Relaxed structures: Fm-3m K2O(111) on Fd-3m Ge(111)

3 cells of K2O(111) on 4 of Ge(111), with [11-2] along [10-1]; the film is strained by +3.2% and +3.2% in the plane and −3.0% along its normal. The learned potential PET-MAD placed the film on the substrate, for up to three pairs of terminations. DFT then relaxed up to 6 Å on each side of the interface, with the rest of the substrate held and the rest of the film rigid, and the same atoms of each slab alone.

The interface (56 Ge, 4 H, 30 K and 15 O atoms), relaxed in r2SCAN+rVV10:
105
Lattice="8.0016 0 0 -4.0008 6.9296 0 0 0 56" pbc="T T F"
H 2.011 1.156 7.484
H 6.012 1.156 7.484
H 0.01 4.621 7.484
H 4.011 4.621 7.484
Ge 2.009 1.157 9.026
Ge 6.01 1.157 9.026
Ge 0.009 4.622 9.026
Ge 4.01 4.622 9.026
Ge 0.008 2.312 9.805
Ge 4.009 2.312 9.805
Ge -1.992 5.776 9.805
Ge 2.008 5.776 9.805
Ge 0.007 2.311 12.25
Ge 4.008 2.311 12.25
Ge -1.993 5.775 12.25
Ge 2.008 5.775 12.25
Ge 0.007 0.001 13.072
Ge 4.008 0.001 13.072
Ge -1.993 3.465 13.072
Ge 2.007 3.465 13.072
Ge 0 0 15.521
Ge 4.001 0 15.521
Ge -2 3.465 15.521
Ge 2 3.465 15.521
Ge 2 1.155 16.338
Ge 6.001 1.155 16.338
Ge 0 4.62 16.338
Ge 4.001 4.62 16.338
Ge 2 1.155 18.788
Ge 6.001 1.155 18.788
Ge 0 4.62 18.788
Ge 4.001 4.62 18.788
Ge 0 2.31 19.605
Ge 4.001 2.31 19.605
Ge -2 5.775 19.605
Ge 2 5.775 19.605
Ge 0 2.31 22.055
Ge 4.001 2.31 22.055
Ge -2 5.775 22.055
Ge 2 5.775 22.055
Ge 0 0 22.871
Ge 4.001 0 22.871
Ge -2 3.465 22.871
Ge 2 3.465 22.871
Ge 4.005 0.002 25.333
Ge -1.991 3.463 25.337
Ge 2.011 3.465 25.329
Ge -3.98 6.915 25.322
Ge 6.023 1.143 26.122
Ge 1.991 1.166 26.138
Ge 3.997 4.62 26.15
Ge 0.013 4.622 26.159
Ge 2.161 1.063 28.609
Ge 5.952 1.183 28.626
Ge 4.143 4.513 28.611
Ge -0.068 4.727 28.679
Ge 0.083 2.313 28.883
Ge 2.107 5.744 29.206
Ge 4.009 2.292 29.684
Ge -2.07 5.797 29.723
K 0.09 6.635 32.224
K 0.169 1.783 32.263
K 4.147 4.334 32.321
O 2.79 6.552 33.401
O 2.733 1.888 33.5
O -1.223 4.208 33.506
K 5.437 1.94 34.141
K 1.415 4.225 34.127
K -2.505 6.511 34.214
K 2.773 6.538 36.008
K 2.781 1.934 36.057
K -1.205 4.207 36.071
O 5.456 1.909 36.919
O 1.456 4.237 36.92
O -2.558 6.533 36.931
K 0.118 1.916 37.754
K 4.119 4.226 37.754
K 0.118 6.536 37.754
K 5.452 1.917 39.562
K 1.451 4.227 39.562
K -2.55 6.537 39.562
O 0.121 1.916 40.431
O 4.122 4.226 40.431
O 0.122 6.535 40.431
K 2.785 1.916 41.301
K -1.216 4.226 41.301
K 2.785 6.536 41.301
K 0.117 1.917 43.109
K 4.118 4.227 43.109
K 0.117 6.537 43.109
O 2.789 1.913 43.965
O -1.212 4.223 43.965
O 2.789 6.533 43.965
K 5.45 1.912 44.826
K 1.449 4.222 44.826
K -2.551 6.532 44.826
K 2.788 1.913 46.64
K -1.213 4.222 46.64
K 2.788 6.532 46.64
O 5.452 1.904 47.503
O 1.452 4.214 47.503
O -2.549 6.524 47.503
K 0.12 1.909 48.497
K 4.121 4.219 48.497
K 0.12 6.529 48.497

The strained slab of Fm-3m K2O(111) alone (30 K and 15 O atoms), relaxed in r2SCAN+rVV10:
45
Lattice="8.0016 0 0 -4.0008 6.9296 0 0 0 30.24" pbc="T T F"
K 0.122 1.911 7.11
K 4.123 4.221 7.11
K 0.122 6.53 7.11
O 2.789 1.911 8.052
O -1.212 4.221 8.052
O 2.789 6.53 8.052
K 5.457 1.911 8.906
K 1.456 4.221 8.906
K -2.545 6.53 8.906
K 2.791 1.911 10.717
K -1.21 4.221 10.717
K 2.791 6.531 10.717
O 5.46 1.912 11.58
O 1.46 4.222 11.58
O -2.541 6.532 11.58
K 0.127 1.911 12.443
K 4.128 4.221 12.443
K 0.127 6.531 12.443
K 5.461 1.912 14.251
K 1.46 4.222 14.251
K -2.54 6.532 14.251
O 0.131 1.911 15.121
O 4.132 4.221 15.121
O 0.131 6.531 15.121
K 2.795 1.911 15.99
K -1.206 4.221 15.99
K 2.795 6.531 15.99
K 0.127 1.912 17.798
K 4.128 4.222 17.798
K 0.127 6.532 17.798
O 2.799 1.908 18.654
O -1.202 4.218 18.654
O 2.798 6.528 18.654
K 5.46 1.907 19.515
K 1.459 4.217 19.515
K -2.542 6.527 19.515
K 2.798 1.908 21.329
K -1.203 4.218 21.329
K 2.798 6.528 21.329
O 5.462 1.9 22.192
O 1.461 4.209 22.192
O -2.54 6.519 22.192
K 0.13 1.905 23.186
K 4.131 4.215 23.186
K 0.13 6.524 23.186
